Relaxed structures: Fd-3m ScNi2(111) on Fm-3m CdF2(111)

4 cells of ScNi2(111) on 7 of CdF2(111), with [1-10] along [2-31]; the film is strained by +4.1% and +4.1% in the plane and −2.7% along its normal. The learned potential PET-MAD placed the film on the substrate, for up to three pairs of terminations. DFT then relaxed up to 6 Å on each side of the interface, with the rest of the substrate held and the rest of the film rigid, and the same atoms of each slab alone.

The interface (42 Cd, 84 F, 48 Ni and 24 Sc atoms), relaxed in r2SCAN+rVV10:
198
Lattice="-1.9016 9.8809 0 -7.6063 -6.5872 0 0 0 43.2" pbc="T T F"
F -7.605 -6.583 7.343
F -5.703 -3.29 7.343
F -7.605 0.004 7.343
F -3.802 0.004 7.343
F -5.703 3.297 7.343
F -1.9 3.297 7.343
F -3.802 6.591 7.343
Cd -7.603 -2.193 8.121
Cd -3.8 -2.193 8.121
Cd -5.701 1.1 8.121
Cd -1.898 1.1 8.121
Cd -7.603 4.394 8.121
Cd -3.8 4.394 8.121
Cd -1.898 7.687 8.121
F -7.604 -4.39 8.917
F -5.703 -1.096 8.917
F -1.899 -1.096 8.917
F -7.604 2.197 8.917
F -3.801 2.197 8.917
F -5.703 5.491 8.917
F -1.899 5.491 8.917
F -7.605 -2.195 10.46
F -3.802 -2.195 10.46
F -5.704 1.099 10.46
F -1.901 1.099 10.46
F -7.605 4.393 10.46
F -3.802 4.393 10.46
F -1.901 7.686 10.46
Cd -7.606 -4.391 11.223
Cd -5.704 -1.098 11.223
Cd -1.901 -1.098 11.223
Cd -7.606 2.196 11.223
Cd -3.803 2.196 11.223
Cd -5.704 5.49 11.223
Cd -1.901 5.489 11.223
F -5.705 -3.294 12.005
F -7.607 0 12.005
F -3.804 0 12.005
F 0 0 12.005
F -5.705 3.293 12.005
F -1.902 3.293 12.005
F -3.804 6.587 12.005
F -7.606 -4.391 13.544
F -5.705 -1.098 13.544
F -1.902 -1.098 13.544
F -7.606 2.196 13.544
F -3.803 2.196 13.544
F -5.705 5.489 13.544
F -1.902 5.489 13.544
Cd -5.705 -3.294 14.321
Cd -7.606 0 14.321
Cd -3.803 0 14.321
Cd 0 0 14.321
Cd -5.705 3.294 14.321
Cd -1.902 3.294 14.321
Cd -3.803 6.587 14.321
F -7.606 -2.196 15.097
F -3.803 -2.196 15.097
F -5.705 1.098 15.097
F -1.902 1.098 15.097
F -7.606 4.392 15.097
F -3.803 4.391 15.097
F -1.902 7.685 15.097
F -5.705 -3.294 16.65
F -7.606 0 16.65
F -3.803 0 16.65
F 0 0 16.65
F -5.705 3.294 16.65
F -1.902 3.294 16.65
F -3.803 6.587 16.65
Cd -7.606 -2.196 17.426
Cd -3.803 -2.196 17.426
Cd -5.705 1.098 17.426
Cd -1.902 1.098 17.426
Cd -7.606 4.392 17.426
Cd -3.803 4.391 17.426
Cd -1.902 7.685 17.426
F -7.606 -4.391 18.202
F -5.705 -1.098 18.202
F -1.902 -1.098 18.202
F -7.606 2.196 18.202
F -3.803 2.196 18.202
F -5.705 5.489 18.202
F -1.902 5.489 18.202
F -5.679 1.087 19.666
F -1.902 1.127 19.667
F -3.828 4.378 19.668
F -3.752 -2.296 19.902
F -7.545 -2.098 19.902
F -7.722 4.399 19.903
F -1.903 7.688 20.073
Cd -1.922 -1.02 20.491
Cd -7.53 2.177 20.491
Cd -3.803 2.198 20.458
Cd -1.958 5.437 20.49
Cd -7.664 -4.32 20.572
Cd -5.617 -1.082 20.57
Cd -5.738 5.407 20.572
F -3.793 0.07 21.308
F -5.653 3.252 21.311
F -1.965 3.272 21.309
F -5.704 -3.291 21.676
F -6.767 0.448 21.816
F -0.822 0.514 21.83
F -3.837 5.631 21.826
F -2.37 -1.789 22.582
F -7.98 2.947 22.581
F -1.075 5.444 22.584
F -3.803 2.2 22.915
Cd -2.824 0.222 23.426
Cd -6.007 2.347 23.433
Cd -2.581 4.039 23.426
F -8.113 -3.783 23.673
F -4.935 -0.942 23.67
F -5.974 4.752 23.674
Cd -5.701 -3.283 23.928
Cd -7.405 -0.007 23.975
Cd -0.081 0.203 23.983
Cd -3.934 6.425 23.982
F -1.91 7.693 24.062
F -3.037 -1.534 25.388
F -3.924 0.812 25.355
F -2.523 2.8 25.353
F -4.949 3.02 25.357
F -7.431 3.409 25.397
F -0.94 4.751 25.387
Sc -4.998 -0.832 25.761
Sc -0.562 2.706 25.766
Sc -5.852 4.763 25.768
Sc -1.908 7.698 26.117
Ni -1.297 0.127 26.277
Ni -6.859 1.083 26.27
Ni -3.261 5.417 26.28
Ni -5.704 -3.276 26.486
Sc -3.797 2.214 26.874
Sc -7.699 -1.137 27.113
Sc -8.463 3.807 27.118
Sc -4.766 7.266 27.113
Ni -5.195 -1.886 28.349
Ni -5.682 0.542 28.335
Ni -1.425 1.42 28.336
Ni -4.312 4.668 28.338
Ni -7.166 -3.533 28.352
Ni -3.269 -0.202 28.38
Ni -8.05 1.356 28.39
Ni -6.161 2.951 28.386
Ni -1.981 3.882 28.379
Ni -6.661 5.464 28.354
Ni -2.426 6.313 28.392
Ni -2.845 8.842 28.392
Sc -3.807 2.204 29.817
Sc -7.615 -1.08 29.962
Sc -8.561 3.84 29.968
Sc -4.748 7.15 29.965
Ni -4.74 -0.529 30.266
Ni -0.965 2.769 30.265
Ni -5.712 4.392 30.267
Ni -1.899 7.702 30.284
Sc -5.707 -3.276 30.695
Sc -1.916 0.038 30.732
Sc -6.628 1.66 30.735
Sc -2.866 4.934 30.732
Ni -7.611 -4.916 32.192
Ni -8.084 -2.461 32.192
Ni -3.808 -1.623 32.192
Ni -6.172 -0.803 32.194
Ni -8.562 0.024 32.192
Ni -4.281 0.832 32.192
Ni -9.035 2.479 32.192
Ni -2.369 2.49 32.194
Ni -4.758 3.318 32.192
Ni -7.123 4.137 32.194
Ni -5.232 5.773 32.192
Ni -3.319 7.431 32.194
Sc -5.705 -3.277 33.674
Sc -1.902 0.016 33.674
Sc -6.656 1.663 33.674
Sc -2.853 4.957 33.674
Ni -7.608 -1.08 34.065
Ni -3.805 2.213 34.065
Ni -8.559 3.86 34.065
Ni -4.756 7.154 34.065
Sc -4.755 -0.532 34.806
Sc -0.952 2.761 34.806
Sc -5.706 4.408 34.806
Sc -1.903 7.702 34.806
Ni -6.17 -4.616 35.865
Ni -4.317 -3.01 35.865
Ni -6.635 -2.207 35.865
Ni -2.367 -1.322 35.865
Ni -7.121 0.325 35.865
Ni -0.514 0.283 35.865
Ni -2.832 1.086 35.865
Ni -5.268 1.93 35.865
Ni -7.586 2.733 35.865
Ni -3.318 3.618 35.865
Ni -1.465 5.224 35.865
Ni -3.783 6.027 35.865

The strained slab of Fd-3m ScNi2(111) alone (48 Ni and 24 Sc atoms), relaxed in r2SCAN+rVV10:
72
Lattice="-1.9016 9.8809 0 -7.6063 -6.5872 0 0 0 23.04" pbc="T T F"
Sc -4.753 -0.524 6.603
Sc -0.95 2.769 6.603
Sc -5.704 4.416 6.603
Sc -1.901 7.71 6.603
Ni -5.712 -3.287 7
Ni -1.909 0.006 7
Ni -6.662 1.653 7
Ni -2.859 4.947 7
Sc -7.605 -1.072 7.635
Sc -3.802 2.221 7.635
Sc -8.556 3.868 7.635
Sc -4.753 7.162 7.635
Ni -7.149 -3.554 8.897
Ni -5.229 -1.894 8.894
Ni -3.346 -0.26 8.897
Ni -5.697 0.554 8.896
Ni -8.1 1.386 8.897
Ni -1.426 1.399 8.894
Ni -6.18 3.046 8.894
Ni -1.894 3.848 8.896
Ni -4.297 4.68 8.897
Ni -6.648 5.495 8.896
Ni -2.376 6.34 8.894
Ni -2.845 8.788 8.896
Sc -7.612 -1.088 10.492
Sc -3.809 2.206 10.492
Sc -8.563 3.853 10.492
Sc -4.76 7.146 10.492
Ni -4.758 -0.532 10.84
Ni -0.955 2.762 10.84
Ni -5.709 4.408 10.84
Ni -1.905 7.702 10.84
Sc -5.707 -3.274 11.261
Sc -1.904 0.019 11.261
Sc -6.658 1.666 11.261
Sc -2.855 4.96 11.261
Ni -7.614 -4.914 12.746
Ni -8.087 -2.459 12.747
Ni -3.811 -1.621 12.746
Ni -6.175 -0.801 12.748
Ni -8.565 0.026 12.746
Ni -4.284 0.834 12.747
Ni -9.038 2.481 12.747
Ni -2.372 2.492 12.748
Ni -4.761 3.32 12.746
Ni -7.125 4.139 12.748
Ni -5.235 5.775 12.747
Ni -3.322 7.433 12.748
Sc -5.708 -3.275 14.228
Sc -1.905 0.018 14.228
Sc -6.659 1.665 14.228
Sc -2.856 4.959 14.228
Ni -7.611 -1.078 14.619
Ni -3.808 2.216 14.619
Ni -8.562 3.862 14.619
Ni -4.758 7.156 14.619
Sc -4.758 -0.53 15.36
Sc -0.955 2.763 15.36
Sc -5.709 4.41 15.36
Sc -1.905 7.704 15.36
Ni -6.173 -4.614 16.42
Ni -4.32 -3.008 16.419
Ni -6.638 -2.205 16.42
Ni -2.37 -1.32 16.42
Ni -7.124 0.327 16.42
Ni -0.517 0.286 16.419
Ni -2.835 1.088 16.42
Ni -5.271 1.932 16.419
Ni -7.589 2.735 16.42
Ni -3.321 3.62 16.42
Ni -1.468 5.226 16.419
Ni -3.786 6.029 16.42
